Relaxed surfaces of Li7Ni2N3 (P-3m1)

Miller indices refer to the conventional cell with roughly a = 3.7 Å, c = 10.8 Å. A slab's termination, or an adsorbate's site, needn't be the most stable one. Unless it was free, the lattice is the bulk crystal's, which may come from another functional.

A (10-10) slab (56 Li, 24 N and 16 Ni atoms), relaxed in r2SCAN:
96
Lattice="7.384 0 0 3.6834 10.865 0 0 0 25.8026" pbc="T T F"
Li 3.685 2.11 7.027
Li 7.376 2.11 7.027
Li 3.682 5.366 6.979
Li 7.373 5.366 6.979
Li 3.679 8.722 7.04
Li 7.371 8.722 7.04
Li 1.839 0.057 7.996
Li 5.531 0.057 7.996
Ni 1.836 3.736 7.984
Ni 5.528 3.736 7.985
N 5.528 5.49 8.025
N 9.22 5.49 8.025
Ni 5.526 7.244 8.004
Ni 9.218 7.244 8.004
N 1.835 1.959 8.112
N 5.527 1.96 8.112
N 5.521 9.024 8.134
N 9.213 9.024 8.134
Li 3.677 2.382 9.18
Li 7.369 2.382 9.18
Li 3.68 5.908 9.169
Li 7.371 5.908 9.169
Li 3.675 9.08 9.204
Li 7.367 9.08 9.203
Li 1.83 1.822 10.221
Li 5.522 1.822 10.221
Li 1.829 4.972 10.19
Li 5.521 4.972 10.19
Li 5.52 8.492 10.224
Li 9.212 8.492 10.224
N 3.675 1.88 11.301
N 7.367 1.88 11.301
Ni 3.674 3.673 11.318
Ni 7.366 3.673 11.318
N 3.672 5.427 11.299
N 7.364 5.426 11.299
Ni 3.67 7.181 11.319
Ni 7.362 7.181 11.319
N 3.666 8.972 11.314
N 7.358 8.972 11.314
Li 7.358 10.859 11.319
Li 11.05 10.859 11.319
Li 5.515 5.795 12.343
Li 9.208 5.795 12.343
Li 1.825 2.288 12.357
Li 5.517 2.288 12.357
Li 5.51 9.003 12.358
Li 9.202 9.003 12.358
Li 3.67 1.854 13.445
Li 7.362 1.854 13.445
Li 3.663 8.57 13.446
Li 7.355 8.569 13.446
Li 3.665 5.063 13.46
Li 7.357 5.063 13.46
N 1.822 1.886 14.489
N 5.514 1.886 14.489
Ni 1.818 3.676 14.484
Ni 5.51 3.676 14.484
N 5.508 5.431 14.503
N 9.2 5.431 14.503
Ni 5.506 7.184 14.485
Ni 9.198 7.184 14.485
N 5.505 8.978 14.501
N 9.197 8.978 14.501
Li 5.506 10.863 14.484
Li 9.198 10.863 14.484
Li 3.66 2.366 15.578
Li 7.352 2.366 15.578
Li 3.659 5.886 15.612
Li 7.351 5.886 15.612
Li 3.658 9.035 15.582
Li 7.35 9.035 15.582
Li 1.813 1.777 16.599
Li 5.505 1.777 16.599
Li 1.809 4.95 16.633
Li 5.501 4.95 16.633
Li 5.503 8.476 16.623
Li 9.195 8.476 16.623
N 3.659 1.834 17.669
N 7.351 1.834 17.669
N 3.653 8.898 17.691
N 7.345 8.898 17.691
Ni 3.654 3.614 17.799
Ni 7.346 3.614 17.799
N 3.652 5.367 17.778
N 7.344 5.367 17.777
Ni 3.652 7.122 17.818
Ni 7.344 7.122 17.818
Li 7.341 10.8 17.807
Li 11.033 10.8 17.807
Li 1.809 2.136 18.763
Li 5.501 2.136 18.763
Li 5.499 5.492 18.823
Li 9.19 5.492 18.823
Li 5.496 8.748 18.775
Li 9.187 8.748 18.775
